Relaxed surfaces of MoAlGe (Fdd2)

Miller indices refer to the conventional cell with roughly a = 4.8 Å, b = 8.9 Å, c = 8.3 Å. A slab's termination, or an adsorbate's site, needn't be the most stable one. Unless it was free, the lattice is the bulk crystal's, which may come from another functional.

A (111) slab (12 Al, 12 Ge and 12 Mo atoms), relaxed in r2SCAN with the first 17 atoms held:
36
Lattice="5.0391 0 0 2.3216 9.3922 0 0 0 25.9372" pbc="T T F"
Ge 4.578 1.246 6.264
Ge 2.647 3.269 6.998
Ge 3.794 7.844 6.988
Mo 5.195 3.521 7.375
Mo 6.336 8.452 7.396
Mo 1.533 0.881 8.269
Mo 2.742 5.573 8.29
Al 5.26 6.163 8.421
Al 4.016 1.532 8.699
Al 1.557 3.379 9.535
Al 2.717 8.075 9.535
Ge 4.076 3.952 9.826
Ge 5.237 8.648 9.826
Ge 0.396 1.125 10.772
Ge 1.557 5.821 10.772
Mo 2.915 1.77 11.099
Mo 4.076 6.466 11.099
Mo 5.422 3.619 12.048
Mo 6.592 8.326 12.022
Al 2.903 4.294 12.393
Al 4.078 8.972 12.402
Al 5.431 6.148 13.304
Al 4.249 1.441 13.351
Ge 1.734 2.039 13.633
Ge 2.904 6.747 13.609
Ge 4.32 3.884 14.538
Ge 5.466 8.586 14.604
Mo 1.758 4.563 14.898
Mo 2.931 9.219 14.897
Mo 4.262 6.362 15.723
Mo 3.103 1.733 15.83
Al 0.618 2.358 16.255
Al 1.761 6.993 16.299
Al 3.508 4.152 16.963
Al 4.311 8.711 17.092
Ge 4.532 0.237 17.452

A (111) slab (12 Al, 12 Ge and 12 Mo atoms), relaxed in r2SCAN with the first 19 atoms held:
36
Lattice="5.0391 0 0 2.3216 9.3922 0 0 0 25.9372" pbc="T T F"
Ge 4.534 0.242 5.997
Al 4.313 8.727 6.354
Al 3.52 4.154 6.478
Al 1.766 6.998 7.147
Al 0.625 2.359 7.198
Mo 3.11 1.737 7.625
Mo 4.268 6.371 7.709
Mo 1.771 4.557 8.546
Mo 2.931 9.227 8.553
Ge 5.466 8.596 8.846
Ge 4.33 3.893 8.906
Ge 1.755 2.035 9.826
Ge 2.915 6.731 9.826
Al 4.274 1.461 10.116
Al 5.435 6.158 10.116
Al 2.915 4.289 11.062
Al 4.076 8.985 11.062
Mo 5.435 3.638 11.392
Mo 6.596 8.334 11.392
Mo 2.922 1.778 12.313
Mo 4.085 6.477 12.342
Ge 0.412 1.112 12.654
Ge 1.55 5.847 12.723
Ge 4.098 3.995 13.612
Ge 5.23 8.623 13.618
Al 1.581 3.38 13.896
Al 2.726 8.087 13.923
Al 4.023 1.544 14.717
Al 5.254 6.173 15.059
Mo 1.543 0.89 15.168
Mo 2.737 5.578 15.164
Mo 6.333 8.464 16.048
Mo 5.208 3.526 16.059
Ge 2.659 3.274 16.437
Ge 3.79 7.864 16.469
Ge 4.565 1.26 17.162

A (111) slab with N added as an adsorbate (24 Al, 24 Ge, 24 Mo and 1 N atoms), relaxed in r2SCAN with the first 34 atoms held:
73
Lattice="-2.7175 9.3922 0 -10.0782 0 0 0 0 25.9372" pbc="T T F"
Ge -5.5 1.246 6.264
Ge -0.461 1.246 6.264
Ge -7.431 3.269 6.998
Ge -2.392 3.269 6.998
Ge -11.324 7.844 6.988
Ge -6.285 7.844 6.988
Mo -9.922 3.521 7.375
Mo -4.883 3.521 7.375
Mo -8.781 8.452 7.396
Mo -3.742 8.452 7.396
Mo -8.545 0.881 8.269
Mo -3.506 0.881 8.269
Mo -7.337 5.573 8.29
Mo -2.297 5.573 8.29
Al -9.857 6.163 8.421
Al -4.818 6.163 8.421
Al -6.062 1.532 8.699
Al -1.023 1.532 8.699
Al -8.522 3.379 9.535
Al -3.482 3.379 9.535
Al -12.4 8.075 9.535
Al -7.361 8.075 9.535
Ge -11.041 3.952 9.826
Ge -6.002 3.952 9.826
Ge -9.88 8.648 9.826
Ge -4.841 8.648 9.826
Ge -9.682 1.125 10.772
Ge -4.643 1.125 10.772
Ge -8.522 5.821 10.772
Ge -3.482 5.821 10.772
Mo -7.163 1.77 11.099
Mo -2.124 1.77 11.099
Mo -11.041 6.466 11.099
Mo -6.002 6.466 11.099
Mo -9.698 3.631 12.038
Mo -4.65 3.623 12.048
Mo -8.529 8.324 12.033
Mo -3.492 8.331 12.019
Al -7.161 4.279 12.399
Al -2.127 4.301 12.404
Al -11.046 8.972 12.402
Al -6.001 8.976 12.402
Al -5.831 1.448 13.336
Al -9.702 6.121 13.323
Al -4.653 6.153 13.308
Al -0.796 1.444 13.354
Ge -8.357 2.042 13.598
Ge -3.307 2.048 13.626
Ge -7.184 6.721 13.604
Ge -2.148 6.754 13.61
Ge -10.777 3.894 14.57
Ge -5.738 3.902 14.61
Ge -9.652 8.532 14.585
Ge -4.611 8.606 14.607
Mo -8.27 4.492 14.879
Mo -3.273 4.571 14.87
Mo -7.173 9.213 14.884
Mo -12.149 9.304 14.958
Mo -10.911 6.367 15.738
Mo -5.841 6.39 15.73
Mo -7.018 1.679 15.777
Mo -1.962 1.747 15.832
Al -4.434 2.365 16.266
Al -8.353 6.955 16.301
Al -3.297 6.995 16.326
Al -9.586 2.356 16.364
N -8.037 3.23 16.786
Al -1.61 4.183 16.984
Al -10.799 8.64 17.111
Al -5.811 8.735 17.087
Al -6.718 4.428 17.161
Ge -5.566 0.307 17.445
Ge -0.567 0.162 17.473

A (111) slab with N added as an adsorbate (24 Al, 24 Ge, 24 Mo and 1 N atoms), relaxed in r2SCAN with the first 34 atoms held:
73
Lattice="-2.7175 9.3922 0 -10.0782 0 0 0 0 25.9372" pbc="T T F"
Ge -5.5 1.246 6.264
Ge -0.461 1.246 6.264
Ge -7.431 3.269 6.998
Ge -2.392 3.269 6.998
Ge -11.324 7.844 6.988
Ge -6.285 7.844 6.988
Mo -9.922 3.521 7.375
Mo -4.883 3.521 7.375
Mo -8.781 8.452 7.396
Mo -3.742 8.452 7.396
Mo -8.545 0.881 8.269
Mo -3.506 0.881 8.269
Mo -7.337 5.573 8.29
Mo -2.297 5.573 8.29
Al -9.857 6.163 8.421
Al -4.818 6.163 8.421
Al -6.062 1.532 8.699
Al -1.023 1.532 8.699
Al -8.522 3.379 9.535
Al -3.482 3.379 9.535
Al -12.4 8.075 9.535
Al -7.361 8.075 9.535
Ge -11.041 3.952 9.826
Ge -6.002 3.952 9.826
Ge -9.88 8.648 9.826
Ge -4.841 8.648 9.826
Ge -9.682 1.125 10.772
Ge -4.643 1.125 10.772
Ge -8.522 5.821 10.772
Ge -3.482 5.821 10.772
Mo -7.163 1.77 11.099
Mo -2.124 1.77 11.099
Mo -11.041 6.466 11.099
Mo -6.002 6.466 11.099
Mo -9.694 3.619 12.04
Mo -4.654 3.613 12.048
Mo -8.519 8.312 12.019
Mo -3.487 8.329 12.024
Al -7.169 4.292 12.385
Al -2.138 4.294 12.399
Al -11.041 8.972 12.387
Al -5.999 8.972 12.388
Al -5.806 1.417 13.345
Al -0.763 1.474 13.349
Al -9.686 6.145 13.302
Al -4.647 6.152 13.302
Ge -8.32 2.046 13.629
Ge -3.287 2.024 13.65
Ge -7.172 6.738 13.607
Ge -2.139 6.747 13.612
Ge -5.763 3.844 14.52
Ge -10.784 3.918 14.551
Ge -9.666 8.593 14.567
Ge -4.581 8.643 14.557
Mo -8.296 4.585 14.886
Mo -3.3 4.586 14.886
Mo -12.18 9.222 14.901
Mo -7.137 9.176 14.877
Mo -10.89 6.36 15.737
Mo -6.932 1.665 15.832
Mo -1.883 1.789 15.862
Mo -5.732 6.364 15.893
Al -9.392 2.467 16.21
Al -8.359 6.993 16.155
Al -4.393 2.332 16.254
Al -3.161 7.075 16.457
Al -6.64 4.03 16.916
Al -1.59 4.189 16.978
Al -10.748 8.667 17.101
Al -5.712 9.006 17.121
N -4.895 7.285 17.289
Ge -5.509 0.175 17.466
Ge -0.293 0.433 17.461

A (111) slab with O added as an adsorbate (24 Al, 24 Ge, 24 Mo and 1 O atoms), relaxed in r2SCAN with the first 34 atoms held:
73
Lattice="-2.7175 9.3922 0 -10.0782 0 0 0 0 25.9372" pbc="T T F"
Ge -5.5 1.246 6.264
Ge -0.461 1.246 6.264
Ge -7.431 3.269 6.998
Ge -2.392 3.269 6.998
Ge -11.324 7.844 6.988
Ge -6.285 7.844 6.988
Mo -9.922 3.521 7.375
Mo -4.883 3.521 7.375
Mo -8.781 8.452 7.396
Mo -3.742 8.452 7.396
Mo -8.545 0.881 8.269
Mo -3.506 0.881 8.269
Mo -7.337 5.573 8.29
Mo -2.297 5.573 8.29
Al -9.857 6.163 8.421
Al -4.818 6.163 8.421
Al -6.062 1.532 8.699
Al -1.023 1.532 8.699
Al -8.522 3.379 9.535
Al -3.482 3.379 9.535
Al -12.4 8.075 9.535
Al -7.361 8.075 9.535
Ge -11.041 3.952 9.826
Ge -6.002 3.952 9.826
Ge -9.88 8.648 9.826
Ge -4.841 8.648 9.826
Ge -9.682 1.125 10.772
Ge -4.643 1.125 10.772
Ge -8.522 5.821 10.772
Ge -3.482 5.821 10.772
Mo -7.163 1.77 11.099
Mo -2.124 1.77 11.099
Mo -11.041 6.466 11.099
Mo -6.002 6.466 11.099
Mo -9.693 3.615 12.04
Mo -8.538 8.327 12.021
Mo -3.497 8.329 12.024
Mo -4.648 3.607 12.051
Al -7.164 4.287 12.386
Al -2.133 4.289 12.401
Al -11.05 8.975 12.4
Al -6.007 8.979 12.392
Al -9.714 6.144 13.318
Al -4.676 6.131 13.324
Al -5.805 1.428 13.353
Al -0.763 1.45 13.356
Ge -8.321 2.052 13.639
Ge -7.197 6.749 13.561
Ge -2.163 6.742 13.587
Ge -3.28 2.019 13.655
Ge -5.741 3.857 14.535
Ge -4.602 8.593 14.544
Ge -10.771 3.916 14.551
Ge -9.667 8.598 14.584
Mo -8.258 4.612 14.87
Mo -3.269 4.568 14.892
Mo -12.185 9.185 14.927
Mo -7.147 9.158 14.901
Mo -5.901 6.341 15.732
Mo -10.958 6.395 15.739
Mo -6.932 1.689 15.832
Mo -1.871 1.765 15.856
Al -4.383 2.344 16.27
Al -9.365 2.542 16.252
Al -8.42 6.988 16.252
Al -3.341 6.997 16.366
Al -6.618 4.078 16.953
Al -1.575 4.194 16.991
Al -10.726 8.7 17.123
Al -5.68 8.974 17.109
O -4.834 7.398 17.339
Ge -5.496 0.205 17.489
Ge -0.236 0.478 17.452

A (111) slab with O added as an adsorbate (24 Al, 24 Ge, 24 Mo and 1 O atoms), relaxed in r2SCAN with the first 34 atoms held:
73
Lattice="-2.7175 9.3922 0 -10.0782 0 0 0 0 25.9372" pbc="T T F"
Ge -5.5 1.246 6.264
Ge -0.461 1.246 6.264
Ge -7.431 3.269 6.998
Ge -2.392 3.269 6.998
Ge -11.324 7.844 6.988
Ge -6.285 7.844 6.988
Mo -9.922 3.521 7.375
Mo -4.883 3.521 7.375
Mo -8.781 8.452 7.396
Mo -3.742 8.452 7.396
Mo -8.545 0.881 8.269
Mo -3.506 0.881 8.269
Mo -7.337 5.573 8.29
Mo -2.297 5.573 8.29
Al -9.857 6.163 8.421
Al -4.818 6.163 8.421
Al -6.062 1.532 8.699
Al -1.023 1.532 8.699
Al -8.522 3.379 9.535
Al -3.482 3.379 9.535
Al -12.4 8.075 9.535
Al -7.361 8.075 9.535
Ge -11.041 3.952 9.826
Ge -6.002 3.952 9.826
Ge -9.88 8.648 9.826
Ge -4.841 8.648 9.826
Ge -9.682 1.125 10.772
Ge -4.643 1.125 10.772
Ge -8.522 5.821 10.772
Ge -3.482 5.821 10.772
Mo -7.163 1.77 11.099
Mo -2.124 1.77 11.099
Mo -11.041 6.466 11.099
Mo -6.002 6.466 11.099
Mo -9.696 3.63 12.043
Mo -4.65 3.622 12.04
Mo -8.527 8.319 12.028
Mo -3.499 8.334 12.023
Al -7.161 4.285 12.396
Al -2.128 4.301 12.398
Al -11.046 8.971 12.398
Al -6.008 8.984 12.413
Al -5.819 1.434 13.328
Al -9.696 6.13 13.329
Al -4.661 6.148 13.312
Al -0.795 1.449 13.354
Ge -8.346 2.035 13.607
Ge -3.305 2.062 13.638
Ge -7.183 6.726 13.61
Ge -2.149 6.757 13.6
Ge -10.775 3.9 14.56
Ge -5.73 3.871 14.581
Ge -9.655 8.559 14.587
Ge -4.621 8.593 14.607
Mo -8.275 4.517 14.858
Mo -3.262 4.577 14.869
Mo -12.17 9.262 14.932
Mo -7.173 9.25 14.93
Mo -10.922 6.366 15.739
Mo -5.851 6.359 15.73
Mo -6.938 1.642 15.753
Mo -1.945 1.747 15.84
Al -9.523 2.329 16.265
Al -4.415 2.418 16.309
Al -8.358 6.946 16.308
Al -3.314 6.998 16.315
O -8.113 3.237 16.926
Al -1.593 4.163 16.983
Al -6.642 4.25 17.095
Al -10.808 8.659 17.106
Al -5.788 8.691 17.095
Ge -0.544 0.198 17.483
Ge -5.537 0.255 17.468

A (111) slab (24 Al, 24 Ge and 24 Mo atoms), relaxed in r2SCAN with the first 34 atoms held:
72
Lattice="-2.7175 9.3922 0 -10.0782 0 0 0 0 25.9372" pbc="T T F"
Ge -5.5 1.246 6.264
Ge -0.461 1.246 6.264
Ge -7.431 3.269 6.998
Ge -2.392 3.269 6.998
Ge -11.324 7.844 6.988
Ge -6.285 7.844 6.988
Mo -9.922 3.521 7.375
Mo -4.883 3.521 7.375
Mo -8.781 8.452 7.396
Mo -3.742 8.452 7.396
Mo -8.545 0.881 8.269
Mo -3.506 0.881 8.269
Mo -7.337 5.573 8.29
Mo -2.297 5.573 8.29
Al -9.857 6.163 8.421
Al -4.818 6.163 8.421
Al -6.062 1.532 8.699
Al -1.023 1.532 8.699
Al -8.522 3.379 9.535
Al -3.482 3.379 9.535
Al -12.4 8.075 9.535
Al -7.361 8.075 9.535
Ge -11.041 3.952 9.826
Ge -6.002 3.952 9.826
Ge -9.88 8.648 9.826
Ge -4.841 8.648 9.826
Ge -9.682 1.125 10.772
Ge -4.643 1.125 10.772
Ge -8.522 5.821 10.772
Ge -3.482 5.821 10.772
Mo -7.163 1.77 11.099
Mo -2.124 1.77 11.099
Mo -11.041 6.466 11.099
Mo -6.002 6.466 11.099
Mo -9.698 3.616 12.048
Mo -4.659 3.616 12.047
Mo -8.526 8.324 12.021
Mo -3.488 8.325 12.023
Al -7.177 4.291 12.393
Al -2.137 4.292 12.395
Al -11.038 8.971 12.402
Al -6 8.972 12.403
Al -9.688 6.143 13.306
Al -4.649 6.142 13.303
Al -5.83 1.439 13.352
Al -0.792 1.441 13.354
Ge -8.345 2.037 13.633
Ge -3.306 2.039 13.633
Ge -7.175 6.745 13.603
Ge -2.137 6.745 13.604
Ge -10.793 3.883 14.54
Ge -5.755 3.882 14.537
Ge -9.653 8.582 14.606
Ge -4.615 8.582 14.604
Mo -8.314 4.563 14.899
Mo -3.277 4.565 14.898
Mo -12.19 9.209 14.895
Mo -7.151 9.21 14.897
Mo -10.862 6.357 15.721
Mo -5.823 6.355 15.719
Mo -6.979 1.729 15.829
Mo -1.941 1.73 15.832
Al -9.464 2.349 16.261
Al -4.425 2.352 16.254
Al -8.325 6.986 16.305
Al -3.281 6.987 16.305
Al -6.573 4.146 16.965
Al -1.536 4.147 16.964
Al -10.812 8.705 17.093
Al -5.77 8.705 17.091
Ge -5.552 0.235 17.455
Ge -0.516 0.233 17.457

A (113) slab (8 Al, 8 Ge and 8 Mo atoms), relaxed in r2SCAN with the first 12 atoms held:
24
Lattice="5.0391 0 0 -1.5567 7.6203 0 0 0 22.2089" pbc="T T F"
Mo 0 4.605 9.644
Ge 1.161 7.132 9.623
Al 3.878 2.082 9.67
Ge 1.359 2.435 10.206
Mo -1.359 7.529 10.227
Al 2.52 5.006 10.253
Mo 2.717 1.061 11.977
Ge 3.878 3.587 11.956
Al 0 6.158 12.003
Ge 2.52 6.511 12.539
Al 0.198 1.461 12.586
Mo 1.359 3.985 12.56
Ge -0.017 3.04 7.301
Al 1.192 5.698 7.365
Mo 3.983 0.547 7.541
Al 1.48 0.915 7.766
Ge 3.676 5.925 7.843
Mo 2.522 3.446 7.982
Mo 3.857 5.161 14.188
Al 2.602 2.606 14.404
Ge -0.034 7.598 14.542
Mo 4.048 0.407 14.66
Ge 0.02 2.983 14.89
Al 1.367 5.427 14.919

A (113) slab (8 Al, 8 Ge and 8 Mo atoms), relaxed in r2SCAN with the first 12 atoms held:
24
Lattice="5.0391 0 0 -1.5567 7.6203 0 0 0 22.2089" pbc="T T F"
Ge -0.017 3.04 6.051
Al 1.192 5.698 6.115
Mo 3.983 0.547 6.291
Al 1.48 0.915 6.516
Ge 3.676 5.925 6.593
Mo 2.522 3.446 6.732
Al 3.878 2.082 8.42
Mo 0 4.605 8.394
Ge 1.161 7.132 8.373
Ge 1.359 2.435 8.956
Al 2.52 5.006 9.003
Mo -1.359 7.529 8.977
Ge 3.863 3.592 10.777
Al -0.018 6.197 10.812
Mo 2.823 1.072 10.962
Ge 2.514 6.452 11.204
Al 0.314 1.501 11.314
Mo 1.335 4.002 11.272
Mo 3.808 5.189 12.96
Mo 3.893 0.518 13.258
Al 2.523 2.762 13.295
Ge -0.174 7.589 13.303
Ge -0.022 3.012 13.643
Al 1.326 5.447 13.645

A (113) slab (8 Al, 8 Ge and 8 Mo atoms), relaxed in r2SCAN with the first 12 atoms held:
24
Lattice="5.0391 0 0 -1.5567 7.6203 0 0 0 22.2089" pbc="T T F"
Al 1.367 5.427 6.04
Ge 0.02 2.983 6.069
Mo 4.048 0.407 6.298
Ge -0.034 7.598 6.417
Al 2.602 2.606 6.555
Mo 3.857 5.161 6.77
Al 0.198 1.461 8.373
Mo 1.359 3.985 8.399
Ge 2.52 6.511 8.42
Mo 2.717 1.061 8.982
Ge 3.878 3.587 9.003
Al 0 6.158 8.956
Ge 1.36 2.427 10.804
Al 2.555 5.006 10.761
Mo -1.414 7.539 10.933
Al 3.868 2.171 11.206
Mo 0.048 4.596 11.323
Ge 1.089 7.12 11.257
Mo 2.581 3.438 13.013
Mo 4.117 0.492 13.237
Ge 3.74 5.814 13.236
Al 1.611 0.907 13.274
Al 1.246 5.697 13.55
Ge 0.039 3.006 13.667

A (113) slab with N added as an adsorbate (16 Al, 16 Ge, 16 Mo and 1 N atoms), relaxed in r2SCAN with the first 24 atoms held:
49
Lattice="3.4825 7.6203 0 -10.0782 0 0 0 0 22.2089" pbc="T T F"
Al -3.672 5.427 6.04
Al 1.367 5.427 6.04
Ge -5.019 2.983 6.069
Ge 0.02 2.983 6.069
Mo -6.03 0.407 6.298
Mo -0.991 0.407 6.298
Ge -5.073 7.598 6.417
Ge -0.034 7.598 6.417
Al -7.476 2.606 6.555
Al -2.437 2.606 6.555
Mo -6.221 5.161 6.77
Mo -1.182 5.161 6.77
Al -4.841 1.461 8.373
Al 0.198 1.461 8.373
Mo -3.68 3.985 8.399
Mo 1.359 3.985 8.399
Ge -2.52 6.511 8.42
Ge 2.52 6.511 8.42
Mo -7.361 1.061 8.982
Mo -2.322 1.061 8.982
Ge -6.2 3.587 9.003
Ge -1.161 3.587 9.003
Al -5.039 6.158 8.956
Al 0 6.158 8.956
Al -7.546 5.021 10.738
Ge -8.726 2.426 10.819
Ge -3.677 2.414 10.804
Al -2.492 4.984 10.759
Mo -6.436 7.531 10.816
Mo -1.426 7.538 10.949
Al -6.216 2.17 11.201
Al -1.15 2.167 11.184
Mo -5.013 4.582 11.327
Ge -3.97 7.114 11.258
Ge 1.107 7.171 11.273
Mo 0.048 4.63 11.353
Mo -2.475 3.382 13.002
Mo -7.511 3.46 12.998
Ge -6.365 5.885 13.134
Mo -6.021 0.483 13.232
Al -8.549 0.929 13.239
Ge -1.384 5.797 13.186
Mo -1.067 0.572 13.381
Al -3.548 0.872 13.458
Al -3.855 5.673 13.555
Ge -5.05 3.002 13.701
Ge 0.022 3.029 13.753
Al 1.176 5.535 13.758
N 1.172 7.291 14.44

A (113) slab with N added as an adsorbate (16 Al, 16 Ge, 16 Mo and 1 N atoms), relaxed in r2SCAN with the first 24 atoms held:
49
Lattice="3.4825 7.6203 0 -10.0782 0 0 0 0 22.2089" pbc="T T F"
Ge -5.056 3.04 6.051
Ge -0.017 3.04 6.051
Al -3.847 5.698 6.115
Al 1.192 5.698 6.115
Mo -6.096 0.547 6.291
Mo -1.057 0.547 6.291
Al -8.599 0.915 6.516
Al -3.56 0.915 6.516
Ge -6.403 5.925 6.593
Ge -1.364 5.925 6.593
Mo -7.556 3.446 6.732
Mo -2.517 3.446 6.732
Al -6.2 2.082 8.42
Al -1.161 2.082 8.42
Mo -5.039 4.605 8.394
Mo 0 4.605 8.394
Ge -3.878 7.132 8.373
Ge 1.161 7.132 8.373
Ge -8.72 2.435 8.956
Ge -3.68 2.435 8.956
Al -7.559 5.006 9.003
Al -2.52 5.006 9.003
Mo -6.398 7.529 8.977
Mo -1.359 7.529 8.977
Mo -7.346 1.043 10.723
Ge -6.193 3.539 10.732
Mo -2.313 1.063 10.757
Ge -1.162 3.572 10.765
Al -5.062 6.14 10.757
Al -0.015 6.154 10.779
Ge -2.548 6.499 11.25
Ge 2.497 6.508 11.234
Mo -3.685 3.96 11.306
Mo 1.372 3.977 11.344
Al -4.811 1.429 11.418
Al 0.236 1.46 11.381
Ge -8.417 0.01 13.031
Mo -1.209 5.169 12.957
Al -7.439 2.553 13.133
Mo -6.291 5.24 13.069
Al -2.433 2.615 13.213
Ge 0.012 7.562 13.175
Mo -5.979 0.344 13.489
Mo -0.93 0.313 13.526
Ge -4.987 2.985 13.722
Al -3.669 5.371 13.706
Ge 0.021 2.898 13.754
Al 1.186 5.237 13.773
N 2.699 6.148 14.39

A (113) slab (16 Al, 16 Ge and 16 Mo atoms), relaxed in r2SCAN with the first 24 atoms held:
48
Lattice="3.4825 7.6203 0 -10.0782 0 0 0 0 22.2089" pbc="T T F"
Ge -5.056 3.04 6.051
Ge -0.017 3.04 6.051
Al -3.847 5.698 6.115
Al 1.192 5.698 6.115
Mo -6.096 0.547 6.291
Mo -1.057 0.547 6.291
Al -8.599 0.915 6.516
Al -3.56 0.915 6.516
Ge -6.403 5.925 6.593
Ge -1.364 5.925 6.593
Mo -7.556 3.446 6.732
Mo -2.517 3.446 6.732
Al -6.2 2.082 8.42
Al -1.161 2.082 8.42
Mo -5.039 4.605 8.394
Mo 0 4.605 8.394
Ge -3.878 7.132 8.373
Ge 1.161 7.132 8.373
Ge -8.72 2.435 8.956
Ge -3.68 2.435 8.956
Al -7.559 5.006 9.003
Al -2.52 5.006 9.003
Mo -6.398 7.529 8.977
Mo -1.359 7.529 8.977
Ge -6.217 3.592 10.779
Ge -1.177 3.592 10.779
Al -5.058 6.196 10.811
Al -0.019 6.196 10.811
Mo -7.254 1.07 10.962
Mo -2.215 1.07 10.962
Ge -2.526 6.449 11.206
Ge 2.513 6.449 11.206
Al -4.724 1.502 11.314
Al 0.315 1.501 11.314
Mo -3.705 4.001 11.269
Mo 1.334 4.001 11.27
Mo -6.27 5.189 12.963
Mo -1.231 5.189 12.963
Mo -6.186 0.519 13.256
Mo -1.147 0.518 13.256
Al -7.556 2.763 13.294
Al -2.517 2.763 13.294
Ge -5.213 7.583 13.302
Ge -0.174 7.584 13.301
Ge -5.06 3.011 13.64
Ge -0.021 3.011 13.639
Al -3.712 5.444 13.645
Al 1.327 5.444 13.645

A (113) slab with O added as an adsorbate (16 Al, 16 Ge, 16 Mo and 1 O atoms), relaxed in r2SCAN with the first 24 atoms held:
49
Lattice="3.4825 7.6203 0 -10.0782 0 0 0 0 22.2089" pbc="T T F"
Al -3.672 5.427 6.04
Al 1.367 5.427 6.04
Ge -5.019 2.983 6.069
Ge 0.02 2.983 6.069
Mo -6.03 0.407 6.298
Mo -0.991 0.407 6.298
Ge -5.073 7.598 6.417
Ge -0.034 7.598 6.417
Al -7.476 2.606 6.555
Al -2.437 2.606 6.555
Mo -6.221 5.161 6.77
Mo -1.182 5.161 6.77
Al -4.841 1.461 8.373
Al 0.198 1.461 8.373
Mo -3.68 3.985 8.399
Mo 1.359 3.985 8.399
Ge -2.52 6.511 8.42
Ge 2.52 6.511 8.42
Mo -7.361 1.061 8.982
Mo -2.322 1.061 8.982
Ge -6.2 3.587 9.003
Ge -1.161 3.587 9.003
Al -5.039 6.158 8.956
Al 0 6.158 8.956
Al -7.539 5.016 10.746
Ge -8.728 2.44 10.803
Ge -3.682 2.417 10.816
Al -2.496 4.983 10.752
Mo -6.439 7.543 10.887
Mo -1.414 7.54 10.951
Al -6.221 2.172 11.202
Al -1.164 2.177 11.205
Ge -3.952 7.101 11.247
Ge 1.1 7.153 11.245
Mo -5.015 4.585 11.329
Mo 0.042 4.626 11.354
Mo -7.514 3.447 13.014
Mo -2.502 3.41 13.012
Mo -5.979 0.483 13.227
Al -8.494 0.935 13.199
Ge -6.372 5.837 13.189
Ge -1.4 5.778 13.186
Mo -0.936 0.513 13.262
Al -3.456 0.836 13.457
Al -3.862 5.692 13.56
Ge -5.033 2.992 13.688
Ge 0.005 2.971 13.683
Al 1.183 5.554 13.701
O 1.036 7.206 14.398

A (113) slab with O added as an adsorbate (16 Al, 16 Ge, 16 Mo and 1 O atoms), relaxed in r2SCAN with the first 24 atoms held:
49
Lattice="3.4825 7.6203 0 -10.0782 0 0 0 0 22.2089" pbc="T T F"
Ge -5.056 3.04 6.051
Ge -0.017 3.04 6.051
Al -3.847 5.698 6.115
Al 1.192 5.698 6.115
Mo -6.096 0.547 6.291
Mo -1.057 0.547 6.291
Al -8.599 0.915 6.516
Al -3.56 0.915 6.516
Ge -6.403 5.925 6.593
Ge -1.364 5.925 6.593
Mo -7.556 3.446 6.732
Mo -2.517 3.446 6.732
Al -6.2 2.082 8.42
Al -1.161 2.082 8.42
Mo -5.039 4.605 8.394
Mo 0 4.605 8.394
Ge -3.878 7.132 8.373
Ge 1.161 7.132 8.373
Ge -8.72 2.435 8.956
Ge -3.68 2.435 8.956
Al -7.559 5.006 9.003
Al -2.52 5.006 9.003
Mo -6.398 7.529 8.977
Mo -1.359 7.529 8.977
Ge -6.215 3.607 10.784
Ge -1.178 3.593 10.776
Al -5.061 6.201 10.824
Al -0.03 6.194 10.819
Mo -7.267 1.079 10.945
Mo -2.255 1.067 10.89
Mo -3.707 3.999 11.243
Ge -2.534 6.455 11.192
Ge 2.501 6.478 11.179
Al -4.732 1.512 11.311
Al 0.277 1.484 11.321
Mo 1.34 4.01 11.306
Mo -1.285 5.19 12.964
Mo -6.315 5.278 13.038
Mo -6.154 0.517 13.249
Al -2.518 2.707 13.223
Ge -8.607 0.067 13.291
Mo -1.059 0.413 13.344
Al -7.533 2.724 13.255
Ge -0.154 7.603 13.282
Al -3.747 5.446 13.636
Ge -0.047 2.935 13.704
Ge -5.033 3.042 13.662
Al 1.11 5.244 13.694
O 2.453 6.141 14.367

A (113) slab with O added as an adsorbate (16 Al, 16 Ge, 16 Mo and 1 O atoms), relaxed in r2SCAN with the first 24 atoms held:
49
Lattice="3.4825 7.6203 0 -10.0782 0 0 0 0 22.2089" pbc="T T F"
Al -3.672 5.427 6.04
Al 1.367 5.427 6.04
Ge -5.019 2.983 6.069
Ge 0.02 2.983 6.069
Mo -6.03 0.407 6.298
Mo -0.991 0.407 6.298
Ge -5.073 7.598 6.417
Ge -0.034 7.598 6.417
Al -7.476 2.606 6.555
Al -2.437 2.606 6.555
Mo -6.221 5.161 6.77
Mo -1.182 5.161 6.77
Al -4.841 1.461 8.373
Al 0.198 1.461 8.373
Mo -3.68 3.985 8.399
Mo 1.359 3.985 8.399
Ge -2.52 6.511 8.42
Ge 2.52 6.511 8.42
Mo -7.361 1.061 8.982
Mo -2.322 1.061 8.982
Ge -6.2 3.587 9.003
Ge -1.161 3.587 9.003
Al -5.039 6.158 8.956
Al 0 6.158 8.956
Al -7.543 5.016 10.738
Ge -8.729 2.427 10.786
Ge -3.656 2.439 10.803
Al -2.496 5.011 10.755
Mo -6.416 7.511 10.764
Mo -1.404 7.542 10.945
Al -6.207 2.174 11.201
Al -1.137 2.097 11.306
Mo -5.016 4.602 11.327
Mo 0.029 4.617 11.317
Ge -3.957 7.133 11.265
Ge 1.148 7.14 11.299
Mo -7.535 3.457 12.98
Mo -2.479 3.471 13.015
Al -8.598 0.953 13.145
Ge -6.372 5.912 13.144
Mo -6.013 0.518 13.244
Al -3.486 0.96 13.219
Ge -1.322 5.848 13.246
Al -3.843 5.714 13.562
Al 1.211 5.683 13.568
Ge -5.05 3.032 13.678
Ge -0.007 3.152 13.695
Mo -1.015 0.525 13.857
O -0.903 0.501 15.539

A (110) slab (10 Al, 10 Ge and 10 Mo atoms), relaxed in r2SCAN:
30
Lattice="5.0391 0 0 0 8.3788 0 0 0 23.0672" pbc="T T F"
Al 4.815 0.735 7.147
Al 2.135 2.508 7.21
Ge 4.781 3.69 7.215
Ge 2.184 5.723 7.174
Mo 4.746 6.362 7.386
Mo 2.321 8.294 7.454
Al 3.664 4.96 9.35
Ge 1.096 1.322 9.397
Mo 3.634 2.155 9.365
Mo 1.181 4.106 9.371
Al 1.156 6.964 9.43
Ge 3.681 7.663 9.466
Al 2.52 0.773 11.534
Al 0 2.785 11.534
Ge 2.52 3.5 11.534
Ge 0 5.507 11.534
Mo 2.52 6.258 11.534
Mo 0 8.375 11.534
Al 3.883 6.964 13.637
Ge 1.358 7.663 13.601
Ge 3.943 1.322 13.67
Mo 1.405 2.155 13.702
Mo 3.858 4.106 13.696
Al 1.375 4.96 13.717
Mo 2.719 8.294 15.614
Mo 0.293 6.362 15.681
Al 0.224 0.735 15.92
Al 2.904 2.508 15.857
Ge 0.258 3.69 15.852
Ge 2.855 5.723 15.893
